Relaxed surfaces of Ni3Pd2 (R-3m)

Miller indices refer to the conventional cell with roughly a = 2.7 Å, c = 31.7 Å. A slab's termination, or an adsorbate's site, needn't be the most stable one. Unless it was free, the lattice is the bulk crystal's, which may come from another functional.

A (0001) slab (6 Ni and 4 Pd atoms), relaxed in RPBE:
10
Lattice="2.6787 0 0 -1.3393 2.3198 0 0 0 33.1918" pbc="T T F"
Pd 0 1.547 7.142
Ni 0 0 9.307
Ni 1.339 0.773 11.252
Ni 0 1.547 13.206
Pd 0 0 15.378
Pd 1.339 0.773 17.814
Ni 0 1.547 19.986
Ni 0 0 21.94
Ni 1.339 0.773 23.885
Pd 0 1.547 26.05

A (0001) slab with H added as an adsorbate (1 H, 24 Ni and 16 Pd atoms, net moment 0.4 μB), relaxed in RPBE with the first 32 atoms held:
41
Lattice="5.3574 0 0 -2.6787 4.6396 0 0 0 33.1918" pbc="T T F"
Pd 0 1.547 5.892
Pd 2.679 1.547 5.892
Pd -1.339 3.866 5.892
Pd 1.339 3.866 5.892
Ni 0 0 8.057
Ni 2.679 0 8.057
Ni -1.339 2.32 8.057
Ni 1.339 2.32 8.057
Ni 1.339 0.773 10.002
Ni 4.018 0.773 10.002
Ni 0 3.093 10.002
Ni 2.679 3.093 10.002
Ni 0 1.547 11.956
Ni 2.679 1.547 11.956
Ni -1.339 3.866 11.956
Ni 1.339 3.866 11.956
Pd 0 0 14.128
Pd 2.679 0 14.128
Pd -1.339 2.32 14.128
Pd 1.339 2.32 14.128
Pd 1.339 0.773 16.564
Pd 4.018 0.773 16.564
Pd 0 3.093 16.564
Pd 2.679 3.093 16.564
Ni 0 1.547 18.736
Ni 2.679 1.547 18.736
Ni -1.339 3.866 18.736
Ni 1.339 3.866 18.736
Ni 0 0 20.69
Ni 2.679 0 20.69
Ni -1.339 2.32 20.69
Ni 1.339 2.32 20.69
Ni 1.338 0.773 22.636
Ni 4.019 0.773 22.636
Ni 0 3.093 22.633
Ni 2.679 3.094 22.636
Pd 2.679 1.547 24.804
Pd 0 1.563 24.837
Pd -1.325 3.858 24.837
Pd 1.325 3.858 24.837
H 0 0 25.765

A (0001) slab (6 Ni and 4 Pd atoms), relaxed in r2SCAN:
10
Lattice="2.6401 0 0 -1.3201 2.2864 0 0 0 32.8188" pbc="T T F"
Pd 0 0 7.159
Ni 1.32 0.762 9.246
Ni 0 1.524 11.172
Ni 0 0 13.109
Pd 1.32 0.762 15.209
Pd 0 1.524 17.61
Ni 0 0 19.709
Ni 1.32 0.762 21.647
Ni 0 1.524 23.573
Pd 0 0 25.66

A (0001) slab with O added as an adsorbate (42 Ni, 1 O and 28 Pd atoms, net moment 0.4 μB), relaxed in r2SCAN with the first 35 atoms held:
71
Lattice="-1.3201 6.8592 0 -6.6003 2.2864 0 0 0 32.8188" pbc="T T F"
Pd 0 0 5.909
Pd -3.96 2.286 5.909
Pd -1.32 2.286 5.909
Pd -5.28 4.573 5.909
Pd -2.64 4.573 5.909
Pd -6.6 6.859 5.909
Pd -3.96 6.859 5.909
Ni -1.32 0.762 7.996
Ni -5.28 3.049 7.996
Ni -2.64 3.049 7.996
Ni -6.6 5.335 7.996
Ni -3.96 5.335 7.996
Ni -1.32 5.335 7.996
Ni -5.28 7.621 7.996
Ni -2.64 1.524 9.922
Ni -6.6 3.811 9.922
Ni -3.96 3.811 9.922
Ni -1.32 3.811 9.922
Ni -5.28 6.097 9.922
Ni -2.64 6.097 9.922
Ni -6.6 8.384 9.922
Ni 0 0 11.859
Ni -3.96 2.286 11.859
Ni -1.32 2.286 11.859
Ni -5.28 4.573 11.859
Ni -2.64 4.573 11.859
Ni -6.6 6.859 11.859
Ni -3.96 6.859 11.859
Pd -1.32 0.762 13.959
Pd -5.28 3.049 13.959
Pd -2.64 3.049 13.959
Pd -6.6 5.335 13.959
Pd -3.96 5.335 13.959
Pd -1.32 5.335 13.959
Pd -5.28 7.621 13.959
Pd -2.64 1.524 16.362
Pd -6.6 3.811 16.362
Pd -3.96 3.811 16.36
Pd -1.32 3.811 16.361
Pd -5.281 6.098 16.361
Pd -2.64 6.097 16.362
Pd -6.601 8.383 16.361
Ni -0.002 0.003 18.464
Ni -3.966 2.287 18.463
Ni -1.322 2.283 18.464
Ni -5.276 4.578 18.463
Ni -2.638 4.567 18.463
Ni -6.6 6.859 18.473
Ni -3.956 6.86 18.464
Ni -1.32 0.762 20.416
Ni -2.641 3.045 20.4
Ni -5.283 3.051 20.4
Ni -6.611 5.33 20.391
Ni -3.956 5.336 20.4
Ni -1.319 5.346 20.391
Ni -5.271 7.615 20.391
Ni -2.653 1.525 22.322
Ni -6.594 3.821 22.322
Ni -3.96 3.811 22.32
Ni -1.316 3.783 22.33
Ni -5.258 6.115 22.33
Ni -2.634 6.086 22.322
Ni -6.627 8.394 22.33
Pd -3.977 2.293 24.402
Pd -5.266 4.584 24.402
Pd -2.637 4.555 24.402
Pd -6.6 6.859 24.378
Pd -1.321 2.301 24.473
Pd -3.973 6.851 24.473
Pd -7.907 9.139 24.473
O -1.32 0.762 25.807

A (0001) slab with O added as an adsorbate (42 Ni, 1 O and 28 Pd atoms, net moment 0.1 μB), relaxed in r2SCAN with the first 35 atoms held:
71
Lattice="-1.3201 6.8592 0 -6.6003 2.2864 0 0 0 32.8188" pbc="T T F"
Pd 0 0 5.909
Pd -3.96 2.286 5.909
Pd -1.32 2.286 5.909
Pd -5.28 4.573 5.909
Pd -2.64 4.573 5.909
Pd -6.6 6.859 5.909
Pd -3.96 6.859 5.909
Ni -1.32 0.762 7.996
Ni -5.28 3.049 7.996
Ni -2.64 3.049 7.996
Ni -6.6 5.335 7.996
Ni -3.96 5.335 7.996
Ni -1.32 5.335 7.996
Ni -5.28 7.621 7.996
Ni -2.64 1.524 9.922
Ni -6.6 3.811 9.922
Ni -3.96 3.811 9.922
Ni -1.32 3.811 9.922
Ni -5.28 6.097 9.922
Ni -2.64 6.097 9.922
Ni -6.6 8.384 9.922
Ni 0 0 11.859
Ni -3.96 2.286 11.859
Ni -1.32 2.286 11.859
Ni -5.28 4.573 11.859
Ni -2.64 4.573 11.859
Ni -6.6 6.859 11.859
Ni -3.96 6.859 11.859
Pd -1.32 0.762 13.959
Pd -5.28 3.049 13.959
Pd -2.64 3.049 13.959
Pd -6.6 5.335 13.959
Pd -3.96 5.335 13.959
Pd -1.32 5.335 13.959
Pd -5.28 7.621 13.959
Pd -2.64 1.524 16.363
Pd -6.6 3.81 16.362
Pd -3.96 3.811 16.362
Pd -1.32 3.811 16.36
Pd -5.281 6.097 16.362
Pd -2.64 6.097 16.36
Pd -6.601 8.384 16.36
Ni -0.003 0.003 18.465
Ni -3.959 2.286 18.463
Ni -1.321 2.286 18.463
Ni -5.28 4.573 18.465
Ni -2.641 4.568 18.465
Ni -6.596 6.86 18.465
Ni -3.96 6.86 18.463
Ni -1.319 0.758 20.408
Ni -5.279 3.042 20.394
Ni -2.637 3.052 20.408
Ni -6.607 5.337 20.394
Ni -3.955 5.339 20.394
Ni -1.32 5.335 20.387
Ni -5.285 7.622 20.408
Ni -2.64 1.524 22.312
Ni -6.621 3.841 22.327
Ni -3.976 3.777 22.327
Ni -1.297 3.794 22.334
Ni -5.243 6.1 22.327
Ni -2.666 6.085 22.334
Ni -6.597 8.412 22.334
Pd -6.59 2.284 24.39
Pd -5.28 4.573 24.385
Pd -2.643 4.583 24.39
Pd -6.608 6.851 24.39
Pd -3.976 2.293 24.497
Pd -1.306 2.297 24.497
Pd -3.958 6.842 24.497
O -2.64 1.524 25.831

A (0001) slab with O2H added as an adsorbate (1 H, 42 Ni, 2 O and 28 Pd atoms, net moment 0.2 μB), relaxed in r2SCAN with the first 35 atoms held:
73
Lattice="-1.3201 6.8592 0 -6.6003 2.2864 0 0 0 32.8188" pbc="T T F"
Pd 0 0 5.909
Pd -3.96 2.286 5.909
Pd -1.32 2.286 5.909
Pd -5.28 4.573 5.909
Pd -2.64 4.573 5.909
Pd -6.6 6.859 5.909
Pd -3.96 6.859 5.909
Ni -1.32 0.762 7.996
Ni -5.28 3.049 7.996
Ni -2.64 3.049 7.996
Ni -6.6 5.335 7.996
Ni -3.96 5.335 7.996
Ni -1.32 5.335 7.996
Ni -5.28 7.621 7.996
Ni -2.64 1.524 9.922
Ni -6.6 3.811 9.922
Ni -3.96 3.811 9.922
Ni -1.32 3.811 9.922
Ni -5.28 6.097 9.922
Ni -2.64 6.097 9.922
Ni -6.6 8.384 9.922
Ni 0 0 11.859
Ni -3.96 2.286 11.859
Ni -1.32 2.286 11.859
Ni -5.28 4.573 11.859
Ni -2.64 4.573 11.859
Ni -6.6 6.859 11.859
Ni -3.96 6.859 11.859
Pd -1.32 0.762 13.959
Pd -5.28 3.049 13.959
Pd -2.64 3.049 13.959
Pd -6.6 5.335 13.959
Pd -3.96 5.335 13.959
Pd -1.32 5.335 13.959
Pd -5.28 7.621 13.959
Pd -2.64 1.525 16.362
Pd -6.6 3.811 16.362
Pd -3.96 3.811 16.362
Pd -1.32 3.811 16.361
Pd -5.281 6.097 16.361
Pd -2.64 6.098 16.362
Pd -6.6 8.384 16.361
Ni -0.001 0.003 18.462
Ni -3.962 2.285 18.464
Ni -1.321 2.284 18.464
Ni -5.279 4.576 18.465
Ni -2.639 4.574 18.464
Ni -6.599 6.862 18.467
Ni -3.959 6.86 18.464
Ni -1.32 0.764 20.41
Ni -5.278 3.045 20.399
Ni -2.638 3.053 20.397
Ni -6.604 5.337 20.393
Ni -3.965 5.337 20.403
Ni -1.315 5.335 20.398
Ni -5.281 7.617 20.399
Ni -2.65 1.515 22.329
Ni -6.593 3.81 22.329
Ni -3.961 3.812 22.324
Ni -1.309 3.778 22.341
Ni -2.639 6.1 22.322
Ni -5.25 6.129 22.356
Ni -6.636 8.403 22.352
Pd -3.971 2.286 24.401
Pd -1.32 2.297 24.422
Pd -5.275 4.569 24.404
Pd -2.639 4.554 24.393
Pd -6.589 6.856 24.408
Pd -1.328 6.846 24.458
Pd -3.944 6.851 24.466
O -2.67 6.994 26.278
O -1.268 1.547 26.676
H -2.12 1.664 27.122
